Relaxed surfaces of HfZrGe2 (Pmn21)

Miller indices refer to the conventional cell with roughly a = 3.9 Å, b = 7.0 Å, c = 5.4 Å. A slab's termination, or an adsorbate's site, needn't be the most stable one. Unless it was free, the lattice is the bulk crystal's, which may come from another functional.

A (120) slab (12 Ge, 6 Hf and 6 Zr atoms), relaxed in RPBE:
24
Lattice="5.4298 0 0 0 10.654 0 0 0 21.1227" pbc="T T F"
Ge 4.586 3.53 7.393
Ge 3.555 8.822 7.358
Zr 3.435 0.896 7.78
Hf 4.71 6.202 7.869
Ge 1.917 6.853 7.932
Ge 0.811 1.56 7.969
Zr 0.729 9.404 8.217
Hf 1.99 4.082 8.287
Ge 4.639 0.56 10.145
Ge 3.493 5.872 10.204
Hf 4.718 3.318 10.309
Zr 3.424 8.645 10.281
Hf 2.003 1.127 10.814
Zr 0.709 6.453 10.841
Ge 0.778 9.226 10.919
Ge 1.924 3.884 10.978
Hf 4.705 0.362 12.836
Zr 3.444 5.694 12.905
Ge 3.526 2.885 13.153
Ge 4.631 8.245 13.19
Zr 0.72 3.549 13.343
Hf 1.996 8.896 13.253
Ge 1.871 0.915 13.729
Ge 0.84 6.276 13.765

A (120) slab with H added as an adsorbate (12 Ge, 1 H, 6 Hf and 6 Zr atoms), relaxed in RPBE with the first 12 atoms held:
25
Lattice="5.4298 0 0 0 10.654 0 0 0 21.1227" pbc="T T F"
Ge 4.586 3.53 6.143
Ge 3.555 8.822 6.108
Zr 3.435 0.896 6.53
Hf 4.71 6.202 6.619
Ge 0.811 1.56 6.719
Ge 1.917 6.853 6.682
Hf 1.99 4.082 7.037
Zr 0.729 9.404 6.967
Ge 4.639 0.56 8.895
Ge 3.493 5.872 8.954
Zr 3.424 8.645 9.031
Hf 4.718 3.318 9.059
Hf 1.997 1.121 9.563
Zr 0.726 6.441 9.569
Ge 1.917 3.871 9.72
Ge 0.794 9.223 9.68
Hf 4.567 0.276 11.623
Zr 3.448 5.674 11.65
Ge 4.699 8.15 11.778
Ge 3.482 2.872 11.932
Hf 2.053 8.972 12.045
Zr 0.674 3.603 12.072
Ge 1.637 1.028 12.4
Ge 0.877 6.301 12.527
H 3.474 9.978 13.012

A (120) slab with H added as an adsorbate (12 Ge, 1 H, 6 Hf and 6 Zr atoms), relaxed in RPBE with the first 12 atoms held:
25
Lattice="5.4298 0 0 0 10.654 0 0 0 21.1227" pbc="T T F"
Ge 4.586 3.53 6.143
Ge 3.555 8.822 6.108
Zr 3.435 0.896 6.53
Hf 4.71 6.202 6.619
Ge 0.811 1.56 6.719
Ge 1.917 6.853 6.682
Hf 1.99 4.082 7.037
Zr 0.729 9.404 6.967
Ge 4.639 0.56 8.895
Ge 3.493 5.872 8.954
Zr 3.424 8.645 9.031
Hf 4.718 3.318 9.059
Hf 1.988 1.122 9.547
Zr 0.709 6.456 9.581
Ge 1.905 3.891 9.736
Ge 0.782 9.218 9.661
Hf 4.691 0.342 11.581
Zr 3.558 5.621 11.698
Ge 3.464 2.811 11.761
Ge 4.667 8.234 11.961
Hf 2.036 8.957 11.984
Zr 0.664 3.614 12.126
Ge 1.05 6.391 12.436
Ge 1.825 0.947 12.504
H 4.68 4.664 13.086

A (120) slab with H added as an adsorbate (12 Ge, 1 H, 6 Hf and 6 Zr atoms), relaxed in RPBE with the first 12 atoms held:
25
Lattice="5.4298 0 0 0 10.654 0 0 0 21.1227" pbc="T T F"
Ge 4.586 3.53 6.143
Ge 3.555 8.822 6.108
Zr 3.435 0.896 6.53
Hf 4.71 6.202 6.619
Ge 0.811 1.56 6.719
Ge 1.917 6.853 6.682
Hf 1.99 4.082 7.037
Zr 0.729 9.404 6.967
Ge 4.639 0.56 8.895
Ge 3.493 5.872 8.954
Zr 3.424 8.645 9.031
Hf 4.718 3.318 9.059
Hf 2.003 1.142 9.532
Zr 0.712 6.474 9.604
Ge 1.884 3.899 9.724
Ge 0.79 9.239 9.667
Hf 4.783 0.442 11.62
Ge 3.388 2.982 11.721
Zr 3.434 5.767 11.663
Ge 4.659 8.294 11.933
Hf 2.015 8.888 11.996
Zr 0.642 3.476 12.097
Ge 2.003 0.898 12.44
Ge 0.827 6.255 12.527
H 5.019 1.944 12.935

A (120) slab with H added as an adsorbate (12 Ge, 1 H, 6 Hf and 6 Zr atoms), relaxed in RPBE with the first 12 atoms held:
25
Lattice="5.4298 0 0 0 10.654 0 0 0 21.1227" pbc="T T F"
Ge 4.586 3.53 6.143
Ge 3.555 8.822 6.108
Zr 3.435 0.896 6.53
Hf 4.71 6.202 6.619
Ge 0.811 1.56 6.719
Ge 1.917 6.853 6.682
Hf 1.99 4.082 7.037
Zr 0.729 9.404 6.967
Ge 4.639 0.56 8.895
Ge 3.493 5.872 8.954
Zr 3.424 8.645 9.031
Hf 4.718 3.318 9.059
Hf 2.013 1.135 9.551
Zr 0.704 6.461 9.579
Ge 1.923 3.892 9.724
Ge 0.797 9.235 9.723
Hf 4.724 0.43 11.587
Zr 3.454 5.727 11.647
Ge 4.655 8.264 11.843
Ge 3.516 2.924 11.922
Zr 0.709 3.581 12.087
Hf 2.03 8.911 12.199
Ge 1.902 0.978 12.477
Ge 0.831 6.29 12.494
H 1.856 8.84 14.057

A (120) slab with N added as an adsorbate (12 Ge, 6 Hf, 1 N and 6 Zr atoms), relaxed in RPBE with the first 12 atoms held:
25
Lattice="5.4298 0 0 0 10.654 0 0 0 21.1227" pbc="T T F"
Ge 4.586 3.53 6.143
Ge 3.555 8.822 6.108
Zr 3.435 0.896 6.53
Hf 4.71 6.202 6.619
Ge 0.811 1.56 6.719
Ge 1.917 6.853 6.682
Hf 1.99 4.082 7.037
Zr 0.729 9.404 6.967
Ge 4.639 0.56 8.895
Ge 3.493 5.872 8.954
Zr 3.424 8.645 9.031
Hf 4.718 3.318 9.059
Hf 1.987 1.138 9.553
Zr 0.725 6.453 9.58
Ge 1.922 3.882 9.728
Ge 0.798 9.224 9.672
Zr 3.452 5.701 11.642
Hf 4.538 0.312 11.703
Ge 4.706 8.158 11.724
Ge 3.513 2.936 11.816
Zr 0.698 3.617 12.104
Hf 2.026 8.959 12.094
Ge 1.641 1.064 12.608
Ge 0.888 6.286 12.558
N 3.06 10.454 13.061

A (120) slab with N added as an adsorbate (12 Ge, 6 Hf, 1 N and 6 Zr atoms), relaxed in RPBE with the first 12 atoms held:
25
Lattice="5.4298 0 0 0 10.654 0 0 0 21.1227" pbc="T T F"
Ge 4.586 3.53 6.143
Ge 3.555 8.822 6.108
Zr 3.435 0.896 6.53
Hf 4.71 6.202 6.619
Ge 0.811 1.56 6.719
Ge 1.917 6.853 6.682
Hf 1.99 4.082 7.037
Zr 0.729 9.404 6.967
Ge 4.639 0.56 8.895
Ge 3.493 5.872 8.954
Zr 3.424 8.645 9.031
Hf 4.718 3.318 9.059
Hf 1.99 1.127 9.557
Zr 0.721 6.465 9.577
Ge 1.902 3.884 9.73
Ge 0.776 9.225 9.67
Hf 4.693 0.374 11.573
Ge 3.45 2.812 11.73
Zr 3.598 5.65 11.767
Ge 4.635 8.298 11.834
Hf 2.013 8.962 12.018
Zr 0.681 3.622 12.176
Ge 1.818 0.926 12.533
Ge 1.047 6.426 12.636
N 5.095 5.155 13.135
